Relaxed surfaces of ZnPt3 (Pm-3m)

Miller indices refer to the conventional cell with roughly a = 3.9 Å. A slab's termination, or an adsorbate's site, needn't be the most stable one. Unless it was free, the lattice is the bulk crystal's, which may come from another functional.

A (221) slab (48 Pt and 16 Zn atoms), relaxed in r2SCAN:
64
Lattice="5.5082 0 0 0 16.5247 0 0 0 24.6064" pbc="T T F"
Pt 0 15.481 7.282
Zn 2.754 15.47 7.271
Pt 1.412 4.914 7.904
Pt 4.096 4.914 7.904
Pt 1.362 13.264 7.886
Pt 4.147 13.264 7.886
Zn 2.754 2.67 8.336
Pt 0 2.68 8.42
Zn 0 11.029 8.413
Pt 2.754 11.045 8.494
Pt 1.396 0.483 8.991
Pt 4.112 0.483 8.991
Pt 1.376 8.837 9.066
Pt 4.132 8.837 9.066
Zn 2.754 6.583 9.45
Pt 0 6.501 9.612
Zn 0 14.71 9.785
Pt 2.754 14.705 9.799
Pt 1.371 4.131 10.403
Pt 4.137 4.131 10.403
Pt 1.376 12.406 10.469
Pt 4.132 12.406 10.469
Zn 0 1.801 10.971
Pt 2.754 1.832 10.987
Zn 2.754 10.114 11.029
Pt 0 10.122 11.079
Pt 1.383 7.78 11.586
Pt 4.126 7.78 11.586
Pt 1.385 16.092 11.683
Pt 4.123 16.092 11.683
Zn 0 5.518 12.234
Pt 2.754 5.497 12.249
Pt 0 13.782 12.358
Zn 2.754 13.761 12.372
Pt 1.369 3.187 12.923
Pt 4.139 3.187 12.923
Pt 1.372 11.499 13.02
Pt 4.137 11.499 13.02
Pt 2.754 9.156 13.527
Pt 0 0.922 13.619
Zn 2.754 0.953 13.635
Zn 0 9.165 13.577
Pt 1.378 6.873 14.137
Pt 4.13 6.873 14.137
Pt 1.383 15.148 14.204
Pt 4.125 15.148 14.204
Pt 0 4.573 14.807
Zn 2.754 4.569 14.821
Pt 2.754 12.778 14.995
Zn 0 12.696 15.156
Pt 1.378 10.441 15.541
Pt 4.13 10.441 15.541
Pt 1.358 2.271 15.615
Pt 4.15 2.271 15.615
Pt 0 8.234 16.112
Pt 2.754 0.074 16.186
Zn 2.754 8.249 16.193
Zn 0 0.084 16.271
Pt 1.392 6.015 16.72
Pt 4.116 6.015 16.72
Pt 1.342 14.365 16.702
Pt 4.166 14.365 16.702
Zn 0 3.808 17.335
Pt 2.754 3.798 17.325
